Relaxed structures: Fm-3m ScSb(100) on R-3m CuFeO2(01-12)

4 cells of ScSb(100) on 2 of CuFeO2(01-12), with [001] along [2-1-10]; the film is strained by +2.2% and +2.2% in the plane and −0.6% along its normal. The learned potential PET-MAD placed the film on the substrate, for up to three pairs of terminations. DFT then relaxed up to 6 Å on each side of the interface, with the rest of the substrate held and the rest of the film rigid, and the same atoms of each slab alone.

The interface (36 Cu, 36 Fe, 72 O, 16 Sb and 16 Sc atoms), relaxed in r2SCAN+rVV10:
176
Lattice="6.0033 0 0 0 11.9999 0 0 0 44.8" pbc="T T F"
O 1.499 4.728 6.521
O 4.501 4.728 6.521
O 1.498 10.728 6.519
O 4.5 10.728 6.519
Cu 1.502 2.951 7.081
Cu 4.503 2.951 7.081
Fe 3 5.736 7.088
Fe 6.002 5.736 7.088
Cu 1.501 8.951 7.081
Cu 4.503 8.951 7.081
Fe 3 11.736 7.088
Fe 6.001 11.736 7.088
O 1.503 1.114 7.45
O 4.504 1.114 7.45
O 1.502 7.114 7.45
O 4.504 7.114 7.45
O 0 5.502 8.998
O 3.002 5.502 8.998
O 0 11.503 8.999
O 3.002 11.503 8.999
Fe 1.5 0.735 9.422
Fe 4.502 0.735 9.422
Fe 1.5 6.735 9.422
Fe 4.502 6.735 9.422
Cu 0.003 3.718 9.492
Cu 3.004 3.718 9.492
Cu 0.003 9.719 9.492
Cu 3.004 9.719 9.492
O 0.001 1.932 9.957
O 3.002 1.932 9.957
O 0.001 7.932 9.957
O 3.002 7.932 9.957
O 1.501 0.239 11.347
O 4.503 0.239 11.347
O 1.501 6.239 11.347
O 4.503 6.239 11.347
Fe 0 1.495 11.873
Fe 3.002 1.495 11.873
Cu 1.501 4.495 11.873
Cu 4.503 4.495 11.873
Fe 0 7.495 11.873
Fe 3.002 7.495 11.873
Cu 1.501 10.495 11.873
Cu 4.503 10.495 11.873
O 1.501 2.751 12.4
O 4.503 2.751 12.4
O 1.501 8.751 12.4
O 4.503 8.751 12.4
O 0 0.99 13.836
O 3.002 0.99 13.836
O 0 6.99 13.836
O 3.002 6.99 13.836
Fe 1.501 2.246 14.362
Fe 4.503 2.246 14.362
Cu 0 5.246 14.362
Cu 3.002 5.246 14.362
Fe 1.501 8.246 14.362
Fe 4.503 8.246 14.362
Cu 0 11.246 14.362
Cu 3.002 11.246 14.362
O 0 3.502 14.888
O 3.002 3.502 14.888
O 0 9.502 14.888
O 3.002 9.502 14.888
O 1.501 1.741 16.325
O 4.503 1.741 16.325
O 1.501 7.741 16.325
O 4.503 7.741 16.325
Fe 0 2.997 16.851
Fe 3.002 2.997 16.851
Cu 1.501 5.997 16.851
Cu 4.503 5.997 16.851
Fe 0 8.997 16.851
Fe 3.002 8.997 16.851
Cu 1.501 11.996 16.851
Cu 4.503 11.996 16.851
O 1.501 4.252 17.377
O 4.503 4.252 17.377
O 1.501 10.252 17.377
O 4.503 10.252 17.377
O 0 2.492 18.813
O 3.002 2.492 18.813
O 0 8.492 18.813
O 3.002 8.492 18.813
Cu 0 0.748 19.34
Cu 3.002 0.748 19.34
Fe 1.501 3.748 19.34
Fe 4.503 3.748 19.34
Cu 0 6.747 19.34
Cu 3.002 6.747 19.34
Fe 1.501 9.747 19.34
Fe 4.503 9.747 19.34
O 0 5.003 19.866
O 3.002 5.003 19.866
O 0 11.003 19.866
O 3.002 11.003 19.866
O 1.501 3.243 21.302
O 4.503 3.243 21.302
O 1.501 9.243 21.302
O 4.503 9.243 21.302
Cu 1.501 1.498 21.828
Cu 4.503 1.498 21.828
Fe 0 4.498 21.828
Fe 3.002 4.498 21.828
Cu 1.501 7.498 21.828
Cu 4.503 7.498 21.828
Fe 0 10.498 21.828
Fe 3.002 10.498 21.828
O 1.502 5.764 22.334
O 1.502 11.764 22.334
O 4.503 5.755 22.37
O 4.503 11.755 22.37
O 0.019 3.985 23.783
O 2.986 3.984 23.783
O 0.019 9.985 23.783
O 2.986 9.984 23.783
Cu 3.021 2.249 24.325
Cu 5.987 2.25 24.324
Fe 1.504 5.308 24.257
Cu 3.021 8.249 24.324
Cu 5.988 8.25 24.323
Fe 1.504 11.309 24.257
Fe 4.504 5.172 24.36
Fe 4.505 11.171 24.36
O 3.031 0.515 24.86
O 5.979 0.515 24.857
O 3.031 6.515 24.86
O 5.98 6.515 24.857
O 1.503 4.77 26.192
O 1.503 10.77 26.192
O 4.505 4.574 26.291
O 4.506 10.574 26.291
Cu 1.503 2.984 26.467
Cu 1.502 8.984 26.467
Fe 0.03 5.949 26.757
Fe 2.983 5.943 26.761
Fe 0.031 11.95 26.757
Fe 2.983 11.942 26.761
Cu 4.511 2.781 26.916
Cu 4.512 8.781 26.916
O 1.509 1.395 27.326
O 1.509 7.395 27.326
O 4.51 0.849 27.589
O 4.51 6.849 27.589
Sc 1.519 2.248 29.18
Sc 1.518 8.248 29.18
Sc 4.519 0.046 29.49
Sb 1.52 5.285 29.474
Sc 4.519 6.046 29.49
Sb 1.52 11.284 29.474
Sb 4.523 3.023 29.564
Sb 4.523 9.023 29.565
Sb 1.529 2.632 32.364
Sc 4.532 2.649 32.397
Sc 1.53 5.661 32.366
Sb 4.531 5.674 32.42
Sb 1.529 8.632 32.364
Sc 4.532 8.649 32.397
Sc 1.529 11.661 32.366
Sb 4.531 11.674 32.42
Sc 1.531 2.639 35.349
Sb 4.531 2.639 35.267
Sb 1.529 5.639 35.267
Sc 4.533 5.639 35.349
Sc 1.531 8.639 35.349
Sb 4.531 8.639 35.267
Sb 1.529 11.639 35.267
Sc 4.533 11.639 35.349
Sc 4.532 2.643 38.077
Sc 1.53 5.643 38.077
Sc 4.532 8.643 38.077
Sc 1.53 11.643 38.077
Sb 1.532 2.642 38.346
Sb 4.534 5.642 38.346
Sb 1.532 8.642 38.346
Sb 4.534 11.642 38.346

The strained slab of Fm-3m ScSb(100) alone (16 Sb and 16 Sc atoms), relaxed in r2SCAN+rVV10:
32
Lattice="6.0033 0 0 0 11.9999 0 0 0 22.4" pbc="T T F"
Sb 4.54 2.649 6.72
Sb 1.538 5.649 6.72
Sb 4.54 8.649 6.72
Sb 1.538 11.649 6.72
Sc 1.538 2.649 6.972
Sc 4.54 5.649 6.972
Sc 1.538 8.649 6.972
Sc 4.54 11.649 6.972
Sc 4.539 2.646 9.69
Sc 1.538 5.646 9.69
Sc 4.539 8.646 9.69
Sc 1.538 11.646 9.69
Sb 1.538 2.646 9.797
Sb 4.539 5.646 9.797
Sb 1.538 8.646 9.797
Sb 4.539 11.646 9.797
Sb 4.538 2.642 12.622
Sb 1.536 5.642 12.622
Sb 4.538 8.642 12.622
Sb 1.536 11.642 12.622
Sc 1.538 2.641 12.704
Sc 4.54 5.641 12.704
Sc 1.538 8.641 12.704
Sc 4.54 11.641 12.704
Sc 4.539 2.646 15.432
Sc 1.537 5.646 15.432
Sc 4.539 8.646 15.432
Sc 1.537 11.646 15.432
Sb 1.539 2.644 15.701
Sb 4.541 5.644 15.701
Sb 1.539 8.644 15.701
Sb 4.541 11.644 15.701
